Relaxed structures from a DFT study of a free-standing 1.06 nm diameter [100] nanowire of WSi2 (I4/mmm); 21 atoms per repeat

They can include metastable forms, forms that only their symmetry keeps from distorting, and reference structures, such as a clean host or a free molecule. Many lattices were held, and may come from another functional.

A wire (14 Si and 7 W atoms), relaxed in PBEsol:
21
Lattice="3.2138 0 0 0 21.4 0 0 -10.7 18.5329" pbc="T F F"
Si 0 4.907 4.181
W 1.607 3.382 5.418
W 1.607 6.409 5.456
Si 0 1.792 6.671
Si 0 4.879 6.717
Si 0 8.006 6.709
Si 1.607 3.23 7.947
Si 1.607 6.478 7.96
Si 1.607 9.783 8.067
W 0 1.829 9.266
W 0 4.84 9.266
W 0 7.948 9.266
Si 1.607 9.783 10.466
Si 1.607 3.23 10.586
Si 1.607 6.478 10.573
Si 0 4.879 11.816
Si 0 8.006 11.824
Si 0 1.792 11.862
W 1.607 3.382 13.114
W 1.607 6.409 13.077
Si 0 4.907 14.352

A wire (14 Si and 7 W atoms), relaxed in r2SCAN:
21
Lattice="3.2138 0 0 0 21.4 0 0 -10.7 18.5329" pbc="T F F"
Si 0 4.908 4.195
W 1.607 3.377 5.426
W 1.607 6.414 5.462
Si 0 1.79 6.671
Si 0 4.879 6.724
Si 0 8.002 6.723
Si 1.607 3.208 7.962
Si 1.607 6.483 7.97
Si 1.607 9.813 8.077
W 0 1.796 9.266
W 0 4.843 9.266
W 0 7.965 9.266
Si 1.607 9.812 10.456
Si 1.607 3.208 10.571
Si 1.607 6.483 10.563
Si 0 4.878 11.808
Si 0 8.002 11.81
Si 0 1.79 11.862
W 1.607 3.377 13.107
W 1.607 6.414 13.071
Si 0 4.908 14.338

A wire (14 Si and 7 W atoms, net moment 0.8 μB), relaxed in r2SCAN:
21
Lattice="3.2138 0 0 0 21.4 0 0 -10.7 18.5329" pbc="T F F"
Si 0 4.908 4.195
W 1.607 3.377 5.426
W 1.607 6.414 5.462
Si 0 1.79 6.671
Si 0 4.879 6.724
Si 0 8.002 6.723
Si 1.607 3.208 7.962
Si 1.607 6.483 7.97
Si 1.607 9.813 8.077
W 0 1.796 9.266
W 0 4.843 9.266
W 0 7.965 9.266
Si 1.607 9.812 10.456
Si 1.607 3.208 10.571
Si 1.607 6.483 10.563
Si 0 4.878 11.808
Si 0 8.002 11.81
Si 0 1.79 11.862
W 1.607 3.377 13.107
W 1.607 6.414 13.071
Si 0 4.908 14.338
